Relaxed structures: Si/Si0.96875Ge0.03125 on Ge(001)

Each layer is strained to the substrate's lattice, and an alloy is one quasirandom cell.

A superlattice of the two layers (GeSi95), relaxed in r2SCAN:
96
Lattice="7.9903 0 0 0 7.9903 0 0 0 31.6165" pbc="T T T"
Si 0 0 0.655
Si 3.995 0 0.655
Si 0 3.995 0.656
Si 3.995 3.995 0.656
Si 1.998 0 1.972
Si 5.993 0 1.971
Si 1.998 3.995 1.972
Si 5.993 3.995 1.972
Si 1.998 1.997 3.288
Si 5.993 1.997 3.288
Si 1.998 5.993 3.288
Si 5.993 5.993 3.288
Si 0 1.997 4.605
Si 3.995 1.997 4.605
Si 0 5.993 4.605
Si 3.995 5.993 4.605
Si 0 0 5.922
Si 3.995 0 5.922
Si 0 3.995 5.921
Si 3.995 3.995 5.921
Si 1.998 0 7.238
Si 5.993 0 7.238
Si 1.998 3.995 7.238
Si 5.993 3.995 7.238
Si 1.998 1.998 8.555
Si 5.993 1.998 8.555
Si 1.998 5.993 8.555
Si 5.993 5.993 8.555
Si 0 1.998 9.871
Si 3.995 1.998 9.871
Si 0 5.993 9.871
Si 3.995 5.993 9.871
Si 0 0 11.188
Si 3.995 0 11.188
Si 0 3.995 11.188
Si 3.995 3.995 11.188
Si 1.998 0 12.505
Si 5.993 0 12.504
Si 1.998 3.995 12.504
Si 5.993 3.995 12.504
Si 1.998 1.998 13.821
Si 5.993 1.998 13.82
Si 1.998 5.992 13.821
Si 5.993 5.992 13.82
Si -0.001 1.999 15.137
Si 3.996 1.999 15.137
Si -0.001 5.992 15.137
Si 3.996 5.992 15.137
Si 3.997 0 16.451
Si 7.988 0 16.451
Si -0.001 3.995 16.455
Si 3.996 3.995 16.455
Si 1.998 0 17.761
Si 5.993 0 17.773
Si 1.998 3.995 17.771
Si 5.993 3.995 17.773
Si 1.998 1.992 19.081
Si 5.993 1.998 19.09
Si 1.998 5.998 19.081
Si 5.993 5.993 19.09
Si 0.005 1.994 20.402
Si 3.991 1.994 20.402
Si 0.005 5.996 20.402
Si 3.991 5.996 20.402
Si 0.001 0 21.728
Si 3.994 0 21.728
Si 0.026 3.995 21.706
Si 3.97 3.995 21.706
Si 1.998 0 23.046
Si 5.993 0 23.047
Si 1.998 3.995 23.045
Ge 5.993 3.995 23.047
Si 1.998 1.997 24.365
Si 5.993 1.972 24.386
Si 1.998 5.994 24.365
Si 5.993 6.018 24.386
Si 0.004 1.993 25.69
Si 3.991 1.993 25.69
Si 0.004 5.997 25.69
Si 3.991 5.997 25.69
Si 0.005 0 27.011
Si 3.99 0 27.011
Si 0 3.995 27.002
Si 3.995 3.995 27.002
Si 1.998 0 28.331
Si 5.993 0 28.322
Si 1.998 3.995 28.32
Si 5.993 3.995 28.32
Si 1.998 1.999 29.642
Si 5.993 1.998 29.638
Si 1.998 5.991 29.642
Si 5.993 5.992 29.638
Si -0.001 1.998 30.956
Si 3.996 1.998 30.956
Si -0.001 5.992 30.956
Si 3.996 5.992 30.956
